Relaxed crystal structures

InGe2 (P-3), relaxed in r2SCAN:
{"group": "P-3", "cell": {"a": 6.91, "c": 11.027}, "sites": [["In", "6g", 0.094, 0.3848, 0.0755], ["Ge", "2c", 0, 0, 0.3882], ["Ge", "2d", "1/3", "2/3", 0.4021], ["Ge", "2d", "1/3", "2/3", 0.6253], ["Ge", "6g", 0.0104, 0.3385, 0.312]]}

InGe2 (P-3), relaxed in r2SCAN:
{"group": "P-3", "cell": {"a": 6.937, "c": 42.45}, "sites": [["In", "2d", "1/3", "2/3", 0.0053], ["In", "6g", 0.763, 0.7235, 0.0381], ["In", "2c", 0, 0, 0.1197], ["In", "6g", 0.5721, -0.0561, 0.0857], ["In", "2d", "1/3", "2/3", 0.872], ["In", "6g", 0.085, 0.4016, 0.1571], ["Ge", "6g", 0.3316, -0.0052, 0.2195], ["Ge", "2c", 0, 0, 0.2385], ["Ge", "2d", "1/3", "2/3", 0.2408], ["Ge", "2d", "1/3", "2/3", 0.7623], ["Ge", "2c", 0, 0, 0.2968], ["Ge", "2d", "1/3", "2/3", 0.2983], ["Ge", "2d", "1/3", "2/3", 0.7038], ["Ge", "6g", 0.668, 0.0019, 0.3164], ["Ge", "6g", 0.6674, 0.001, 0.3744], ["Ge", "6g", 0.3332, -0.0006, 0.3937], ["Ge", "6g", 0.3332, -0.0004, 0.4517], ["Ge", "2c", 0, 0, 0.471], ["Ge", "2d", "1/3", "2/3", 0.4711], ["Ge", "2d", "1/3", "2/3", 0.5291]]}

InGe2 (Cmcm), relaxed in r2SCAN:
{"group": "Cmcm", "cell": {"a": 4.011, "b": 233.544, "c": 4.025}, "sites": [["Ge", "4c", 0, 0.003, 0.25], ["Ge", "4c", 0.5, 0.0091, 0.25], ["Ge", "4c", 0.5, 0.0152, 0.75], ["Ge", "4c", 0, 0.0213, 0.75], ["Ge", "4c", 0, 0.0273, 0.25], ["Ge", "4c", 0.5, 0.0334, 0.25], ["Ge", "4c", 0.5, 0.0394, 0.75], ["Ge", "4c", 0, 0.0455, 0.75], ["Ge", "4c", 0, 0.0516, 0.25], ["Ge", "4c", 0.5, 0.0577, 0.25], ["Ge", "4c", 0.5, 0.0637, 0.75], ["Ge", "4c", 0, 0.0698, 0.75], ["Ge", "4c", 0, 0.0759, 0.25], ["Ge", "4c", 0.5, 0.082, 0.25], ["Ge", "4c", 0.5, 0.088, 0.75], ["Ge", "4c", 0, 0.0941, 0.75], ["Ge", "4c", 0, 0.1002, 0.25], ["Ge", "4c", 0.5, 0.1062, 0.25], ["Ge", "4c", 0.5, 0.1123, 0.75], ["Ge", "4c", 0, 0.1184, 0.75], ["Ge", "4c", 0, 0.1244, 0.25], ["Ge", "4c", 0.5, 0.1305, 0.25], ["Ge", "4c", 0.5, 0.1366, 0.75], ["Ge", "4c", 0, 0.1427, 0.75], ["Ge", "4c", 0, 0.1488, 0.25], ["Ge", "4c", 0.5, 0.1549, 0.25], ["In", "4c", 0.5, 0.1625, 0.75], ["In", "4c", 0, 0.1688, 0.25], ["In", "4c", 0.5, 0.1759, 0.75], ["In", "4c", 0, 0.1827, 0.25], ["In", "4c", 0.5, 0.19, 0.75], ["In", "4c", 0, 0.1971, 0.25], ["In", "4c", 0.5, 0.2042, 0.75], ["In", "4c", 0, 0.2112, 0.25], ["In", "4c", 0.5, 0.2183, 0.75], ["In", "4c", 0, 0.2254, 0.25], ["In", "4c", 0.5, 0.2323, 0.75], ["In", "4c", 0, 0.2394, 0.25], ["In", "4c", 0.5, 0.2465, 0.75]]}

InGe2 (R-3m), relaxed in r2SCAN:
{"group": "R-3m", "cell": {"a": 3.989, "c": 210.432}, "sites": [["In", "3a", 0, 0, 0], ["In", "6c", 0, 0, 0.0293], ["In", "6c", 0, 0, 0.0583], ["In", "6c", 0, 0, 0.2942], ["In", "6c", 0, 0, 0.3236], ["In", "6c", 0, 0, 0.3529], ["In", "6c", 0, 0, 0.3823], ["Ge", "6c", 0, 0, 0.071], ["Ge", "6c", 0, 0, 0.1062], ["Ge", "6c", 0, 0, 0.1179], ["Ge", "6c", 0, 0, 0.153], ["Ge", "6c", 0, 0, 0.1647], ["Ge", "6c", 0, 0, 0.1999], ["Ge", "6c", 0, 0, 0.2115], ["Ge", "6c", 0, 0, 0.2467], ["Ge", "6c", 0, 0, 0.2584], ["Ge", "6c", 0, 0, 0.4239], ["Ge", "6c", 0, 0, 0.4356], ["Ge", "6c", 0, 0, 0.4708], ["Ge", "6c", 0, 0, 0.4824]]}

InGe2 (P-3m1), relaxed in r2SCAN:
{"group": "P-3m1", "cell": {"a": 3.989, "c": 139.683}, "sites": [["Ge", "2c", 0, 0, 0.0088], ["Ge", "2d", "1/3", "2/3", 0.0147], ["Ge", "2d", "1/3", "2/3", 0.0323], ["Ge", "2d", "2/3", "1/3", 0.0382], ["Ge", "2d", "2/3", "1/3", 0.0558], ["Ge", "2c", 0, 0, 0.0617], ["Ge", "2c", 0, 0, 0.0793], ["Ge", "2d", "1/3", "2/3", 0.0852], ["Ge", "2d", "1/3", "2/3", 0.1028], ["Ge", "2d", "2/3", "1/3", 0.1087], ["Ge", "2d", "2/3", "1/3", 0.1263], ["Ge", "2c", 0, 0, 0.1323], ["Ge", "2c", 0, 0, 0.1498], ["Ge", "2d", "1/3", "2/3", 0.1558], ["Ge", "2d", "1/3", "2/3", 0.1733], ["Ge", "2d", "2/3", "1/3", 0.1793], ["Ge", "2d", "2/3", "1/3", 0.1969], ["Ge", "2c", 0, 0, 0.2028], ["Ge", "2c", 0, 0, 0.2204], ["Ge", "2d", "1/3", "2/3", 0.2263], ["Ge", "2d", "1/3", "2/3", 0.2439], ["Ge", "2d", "2/3", "1/3", 0.2498], ["Ge", "2d", "2/3", "1/3", 0.2674], ["Ge", "2c", 0, 0, 0.2733], ["Ge", "2c", 0, 0, 0.291], ["Ge", "2d", "1/3", "2/3", 0.297], ["In", "2d", "1/3", "2/3", 0.316], ["In", "2d", "2/3", "1/3", 0.3301], ["In", "2c", 0, 0, 0.345], ["In", "2d", "1/3", "2/3", 0.3598], ["In", "2d", "2/3", "1/3", 0.3746], ["In", "2c", 0, 0, 0.3894], ["In", "2d", "1/3", "2/3", 0.4041], ["In", "2d", "2/3", "1/3", 0.4188], ["In", "2c", 0, 0, 0.4336], ["In", "2d", "1/3", "2/3", 0.4483], ["In", "2d", "2/3", "1/3", 0.4631], ["In", "2c", 0, 0, 0.4778], ["In", "2d", "1/3", "2/3", 0.4926]]}

InGe2 (I41/amd), relaxed in r2SCAN:
{"group": "I4_1/amd", "origin": 1, "cell": {"a": 4.03, "c": 19.602}, "sites": [["In", "4a", 0, 0, 0], ["Ge", "8e", 0, 0, 0.3403]]}

InGe2 (P-3m1), relaxed in r2SCAN:
{"group": "P-3m1", "cell": {"a": 3.993, "c": 64.271}, "sites": [["Ge", "2d", "1/3", "2/3", 0.0064], ["Ge", "2d", "1/3", "2/3", 0.0446], ["Ge", "2c", 0, 0, 0.0575], ["Ge", "2c", 0, 0, 0.0957], ["Ge", "2d", "2/3", "1/3", 0.1086], ["Ge", "2d", "2/3", "1/3", 0.1468], ["Ge", "2d", "1/3", "2/3", 0.1597], ["Ge", "2d", "1/3", "2/3", 0.1979], ["Ge", "2c", 0, 0, 0.2108], ["Ge", "2c", 0, 0, 0.249], ["Ge", "2d", "2/3", "1/3", 0.2622], ["Ge", "2d", "2/3", "1/3", 0.3001], ["In", "2d", "1/3", "2/3", 0.3222], ["In", "2c", 0, 0, 0.3551], ["In", "2d", "2/3", "1/3", 0.3877], ["In", "2d", "1/3", "2/3", 0.4199], ["In", "2c", 0, 0, 0.452], ["In", "2d", "2/3", "1/3", 0.4841]]}

InGe2 (C2/m), relaxed in r2SCAN:
{"group": "C2/m", "cell": {"a": 6.908, "b": 11.957, "c": 22.173, "beta": 90.46}, "sites": [["In", "4i", 0.0626, 0, 0.0609], ["In", "4i", 0.4036, 0, 0.1374], ["In", "8j", 0.0364, 0.2917, 0.9376], ["In", "8j", 0.2086, 0.1276, 0.8586], ["Ge", "4i", 0.001, 0, 0.5554], ["Ge", "4i", 0.3316, 0, 0.2561], ["Ge", "4i", 0.3372, 0, 0.5905], ["Ge", "4i", 0.3411, 0, 0.7], ["Ge", "8j", 0.002, 0.3315, 0.5554], ["Ge", "8j", 0.1612, 0.1659, 0.2939], ["Ge", "8j", 0.1647, 0.166, 0.4055], ["Ge", "8j", 0.1764, 0.1641, 0.7412]]}
